Relaxed structures: P63/mmc TaS2(0001) on C2/m NbSb2(001)

12 cells of TaS2(0001) on 6 of NbSb2(001), with [1-210] along [100]; the film is strained by +3.0% and −4.6% in the plane and +0.8% along its normal. The learned potential PET-MAD placed the film on the substrate, for up to three pairs of terminations. DFT then relaxed up to 6 Å on each side of the interface, with the rest of the substrate held and the rest of the film rigid, and the same atoms of each slab alone.

The interface (24 Nb, 48 S, 48 Sb and 24 Ta atoms), relaxed in r2SCAN+rVV10:
144
Lattice="0 10.2621 0 -10.9735 0 0 0 0 38.4" pbc="T T F"
Sb -9.147 0.572 7.185
Sb -5.489 0.572 7.185
Sb -1.831 0.572 7.185
Sb -7.318 5.703 7.185
Sb -3.66 5.703 7.185
Sb -0.002 5.703 7.185
Sb -7.317 2.742 7.897
Sb -3.659 2.742 7.897
Sb -0.001 2.742 7.897
Sb -9.145 7.873 7.897
Sb -5.488 7.873 7.897
Sb -1.83 7.873 7.897
Nb -9.144 1.734 9.876
Nb -5.486 1.734 9.876
Nb -1.828 1.734 9.876
Nb -7.315 6.865 9.876
Nb -3.657 6.865 9.876
Nb 0.001 6.865 9.876
Sb -9.144 4.655 10.426
Sb -5.486 4.655 10.426
Sb -1.828 4.655 10.426
Sb -7.315 9.787 10.426
Sb -3.657 9.787 10.426
Sb 0.001 9.787 10.426
Sb -7.316 2.377 12.057
Sb -3.658 2.377 12.057
Sb 0 2.377 12.057
Sb -9.145 7.508 12.057
Sb -5.487 7.508 12.057
Sb -1.829 7.508 12.057
Nb -9.145 0.176 12.637
Nb -5.487 0.176 12.637
Nb -1.829 0.176 12.637
Nb -7.316 5.307 12.637
Nb -3.658 5.307 12.637
Nb 0 5.307 12.637
Sb -9.145 4.411 14.621
Sb -5.487 4.411 14.621
Sb -1.829 4.411 14.621
Sb -7.316 9.542 14.621
Sb -3.658 9.542 14.621
Sb 0 9.542 14.621
Sb -9.145 1.656 15.136
Sb -5.487 1.656 15.136
Sb -1.829 1.656 15.136
Sb -7.316 6.787 15.136
Sb -3.658 6.787 15.136
Sb 0 6.787 15.136
Nb -10.969 0.731 17.144
Nb -3.681 0.731 17.097
Nb -9.145 5.88 17.132
Nb -5.489 5.863 17.14
Nb -1.801 5.856 17.101
Nb -7.322 0.751 17.168
Sb -1.771 8.826 17.645
Sb -3.695 3.673 17.663
Sb -5.587 8.815 17.733
Sb -10.938 3.696 17.77
Sb -9.122 8.836 17.846
Sb -7.299 3.719 17.892
Sb -3.628 6.706 19.13
Sb -1.883 1.503 19.201
Sb -0.001 6.607 19.223
Sb -5.46 1.429 19.277
Sb -9.173 1.454 19.276
Sb -7.313 6.532 19.304
Nb -3.629 9.543 19.659
Nb -1.936 4.502 19.794
Nb -9.241 4.412 20.023
Nb -0.14 9.606 20.023
Nb -5.074 4.445 20.145
Nb -7.333 9.545 20.143
S -3.851 2.723 21.936
S -1.085 7.898 21.942
S -9.319 9.435 21.935
S -0.953 0.899 22.031
S -1.003 4.294 22.008
S -3.942 5.993 22.027
S -9.239 6.053 22.019
S -6.525 7.875 22.032
S -6.597 0.935 22.064
S -9.255 2.725 22.096
S -6.616 4.343 22.089
S -3.826 9.549 22.066
Ta -1.955 6.068 23.484
Ta -10.115 0.939 23.636
Ta -4.717 1.005 23.609
Ta -1.966 2.629 23.551
Ta -4.711 4.33 23.64
Ta -10.166 4.407 23.644
Ta -7.415 6.122 23.634
Ta -10.184 7.742 23.562
Ta -4.687 7.79 23.618
Ta -7.455 9.499 23.632
Ta -1.922 9.527 23.615
Ta -7.426 2.619 23.681
S -1.05 0.974 25.142
S -1.106 4.37 25.091
S -3.769 6.063 25.116
S -1.088 7.753 25.086
S -9.323 9.45 25.143
S -3.808 9.513 25.134
S -6.538 0.915 25.209
S -9.316 2.666 25.201
S -3.783 2.656 25.155
S -6.573 4.386 25.191
S -9.291 6.112 25.171
S -6.53 7.816 25.183
S -8.512 0.945 28.132
S -3.026 0.945 28.132
S -5.769 2.655 28.132
S -0.282 2.655 28.132
S -8.512 4.365 28.132
S -3.026 4.365 28.132
S -5.769 6.076 28.132
S -0.282 6.076 28.132
S -8.512 7.786 28.132
S -3.026 7.786 28.132
S -5.769 9.496 28.132
S -0.282 9.496 28.132
Ta -10.371 0.947 29.685
Ta -4.884 0.947 29.685
Ta -7.627 2.657 29.685
Ta -2.141 2.657 29.685
Ta -10.371 4.368 29.685
Ta -4.884 4.368 29.685
Ta -7.627 6.078 29.685
Ta -2.141 6.078 29.685
Ta -10.371 7.789 29.685
Ta -4.884 7.789 29.685
Ta -7.627 9.499 29.685
Ta -2.141 9.499 29.685
S -8.511 0.945 31.251
S -3.024 0.945 31.251
S -5.767 2.655 31.251
S -0.28 2.655 31.251
S -8.511 4.366 31.251
S -3.024 4.366 31.251
S -5.767 6.076 31.251
S -0.28 6.076 31.251
S -8.511 7.786 31.251
S -3.024 7.786 31.251
S -5.767 9.497 31.251
S -0.28 9.497 31.251

The strained slab of P63/mmc TaS2(0001) alone (48 S and 24 Ta atoms), relaxed in r2SCAN+rVV10:
72
Lattice="0 10.2621 0 -10.9735 0 0 0 0 22.4" pbc="T T F"
S -6.518 0.947 6.586
S -1.032 0.947 6.585
S -9.261 2.657 6.585
S -3.775 2.657 6.586
S -6.518 4.368 6.586
S -1.032 4.367 6.586
S -9.262 6.078 6.586
S -3.774 6.078 6.586
S -6.518 7.788 6.586
S -1.032 7.789 6.586
S -9.262 9.499 6.586
S -3.775 9.498 6.585
Ta -10.158 0.948 8.152
Ta -4.668 0.947 8.152
Ta -7.413 2.658 8.152
Ta -1.926 2.657 8.152
Ta -10.157 4.368 8.152
Ta -4.669 4.368 8.152
Ta -7.413 6.079 8.152
Ta -1.925 6.078 8.152
Ta -10.156 7.789 8.152
Ta -4.669 7.789 8.152
Ta -7.413 9.498 8.152
Ta -1.926 9.499 8.152
S -6.52 0.947 9.709
S -1.034 0.947 9.71
S -9.264 2.657 9.71
S -3.777 2.657 9.71
S -6.52 4.368 9.709
S -1.034 4.367 9.71
S -9.264 6.078 9.709
S -3.777 6.078 9.71
S -6.52 7.788 9.71
S -1.034 7.789 9.71
S -9.264 9.499 9.71
S -3.777 9.498 9.71
S -8.486 0.94 12.68
S -3 0.94 12.68
S -5.743 2.65 12.68
S -0.256 2.65 12.68
S -8.486 4.361 12.68
S -3 4.361 12.68
S -5.743 6.071 12.68
S -0.256 6.071 12.68
S -8.486 7.781 12.68
S -3 7.781 12.68
S -5.743 9.492 12.68
S -0.256 9.492 12.68
Ta -10.345 0.942 14.233
Ta -4.858 0.942 14.233
Ta -7.601 2.653 14.233
Ta -2.114 2.653 14.233
Ta -10.345 4.363 14.233
Ta -4.858 4.363 14.233
Ta -7.601 6.073 14.233
Ta -2.114 6.073 14.233
Ta -10.345 7.784 14.233
Ta -4.858 7.784 14.233
Ta -7.601 9.494 14.233
Ta -2.114 9.494 14.233
S -8.484 0.94 15.8
S -2.998 0.94 15.8
S -5.741 2.651 15.8
S -0.254 2.651 15.8
S -8.484 4.361 15.8
S -2.998 4.361 15.8
S -5.741 6.071 15.8
S -0.254 6.071 15.8
S -8.484 7.782 15.8
S -2.998 7.782 15.8
S -5.741 9.492 15.8
S -0.254 9.492 15.8

The interface (24 Nb, 48 S, 48 Sb and 24 Ta atoms), relaxed in r2SCAN+rVV10:
144
Lattice="0 10.2621 0 -10.9735 0 0 0 0 38.4" pbc="T T F"
Sb -7.322 2.691 6.515
Sb -3.664 2.691 6.515
Sb -0.006 2.691 6.515
Sb -9.151 7.822 6.515
Sb -5.493 7.822 6.515
Sb -1.835 7.822 6.515
Nb -9.146 1.778 8.405
Nb -5.488 1.778 8.405
Nb -1.83 1.778 8.405
Nb -7.317 6.909 8.405
Nb -3.659 6.909 8.405
Nb -0.002 6.909 8.405
Sb -9.144 4.676 8.875
Sb -5.486 4.676 8.875
Sb -1.829 4.676 8.875
Sb -7.315 9.807 8.875
Sb -3.658 9.807 8.875
Sb 0 9.807 8.875
Sb -7.317 2.406 10.576
Sb -3.659 2.406 10.576
Sb -0.001 2.406 10.576
Sb -9.146 7.537 10.576
Sb -5.488 7.537 10.576
Sb -1.83 7.537 10.576
Nb -9.146 0.18 11.126
Nb -5.488 0.18 11.126
Nb -1.83 0.18 11.126
Nb -7.317 5.311 11.126
Nb -3.659 5.311 11.126
Nb -0.001 5.311 11.126
Sb -9.145 4.411 13.107
Sb -5.487 4.411 13.107
Sb -1.829 4.411 13.107
Sb -7.316 9.542 13.107
Sb -3.658 9.542 13.107
Sb 0 9.542 13.107
Sb -9.145 1.656 13.621
Sb -5.487 1.656 13.621
Sb -1.829 1.656 13.621
Sb -7.316 6.787 13.621
Sb -3.658 6.787 13.621
Sb 0 6.787 13.621
Nb -7.331 0.765 15.614
Nb -3.667 0.756 15.608
Nb -5.486 5.888 15.611
Nb -1.816 5.898 15.613
Nb -10.956 0.723 15.686
Nb -9.162 5.857 15.692
Sb -3.655 3.703 16.04
Sb -5.502 8.83 16.034
Sb -7.312 3.674 16.127
Sb -0.015 3.67 16.145
Sb -1.83 8.807 16.126
Sb -9.131 8.801 16.155
Sb -5.485 1.468 17.807
Sb -1.86 1.52 17.792
Sb -7.291 6.627 17.832
Sb -3.668 6.596 17.803
Sb -9.119 1.49 17.927
Sb -0.027 6.633 17.927
Nb -5.396 4.358 18.221
Nb -1.912 4.378 18.239
Nb -7.225 9.494 18.246
Nb -3.751 9.493 18.196
Nb -9.136 4.39 18.258
Nb -0.031 9.533 18.273
Sb -3.634 3.209 20.106
Sb -5.444 8.322 20.083
Sb -7.207 4.737 20.212
Sb -9.047 9.59 20.243
Sb -1.981 9.995 20.197
Sb -0.105 4.455 20.25
S -0.589 2.926 22.727
S -3.366 4.616 22.717
S -0.6 6.362 22.737
S -8.837 8.066 22.735
S -6.076 9.749 22.727
S -8.838 1.219 22.751
S -3.342 1.193 22.79
S -6.107 2.928 22.754
S -8.84 4.625 22.808
S -6.108 6.324 22.796
S -3.336 8.061 22.753
S -0.604 9.744 22.819
Ta -6.976 1.203 24.307
Ta -9.717 2.899 24.34
Ta -4.251 2.912 24.33
Ta -1.505 4.651 24.279
Ta -9.727 6.344 24.32
Ta -4.224 6.339 24.314
Ta -6.978 8.064 24.317
Ta -4.233 9.759 24.334
Ta -1.498 1.21 24.351
Ta -6.966 4.619 24.387
Ta -1.501 8.039 24.356
Ta -9.707 9.789 24.351
S -8.826 1.215 25.895
S -3.354 1.207 25.898
S -6.094 2.896 25.895
S -0.624 2.946 25.855
S -8.855 4.636 25.896
S -3.353 4.629 25.852
S -0.609 6.321 25.872
S -6.089 6.355 25.89
S -8.839 8.049 25.865
S -3.368 8.045 25.889
S -6.101 9.764 25.869
S -0.608 9.761 25.901
S -10.8 1.212 28.85
S -5.314 1.212 28.85
S -8.057 2.923 28.85
S -2.57 2.923 28.85
S -10.8 4.633 28.85
S -5.314 4.633 28.85
S -8.057 6.343 28.85
S -2.57 6.343 28.85
S -10.8 8.054 28.85
S -5.314 8.054 28.85
S -8.057 9.764 28.85
S -2.57 9.764 28.85
Ta -7.172 1.215 30.403
Ta -1.685 1.215 30.403
Ta -9.915 2.925 30.403
Ta -4.428 2.925 30.403
Ta -7.172 4.635 30.403
Ta -1.685 4.635 30.403
Ta -9.915 6.346 30.403
Ta -4.428 6.346 30.403
Ta -7.172 8.056 30.403
Ta -1.685 8.056 30.403
Ta -9.915 9.766 30.403
Ta -4.428 9.766 30.403
S -10.798 1.212 31.969
S -5.312 1.212 31.969
S -8.055 2.923 31.969
S -2.568 2.923 31.969
S -10.798 4.633 31.969
S -5.312 4.633 31.969
S -8.055 6.344 31.969
S -2.568 6.344 31.969
S -10.798 8.054 31.969
S -5.312 8.054 31.969
S -8.055 9.764 31.969
S -2.568 9.764 31.969
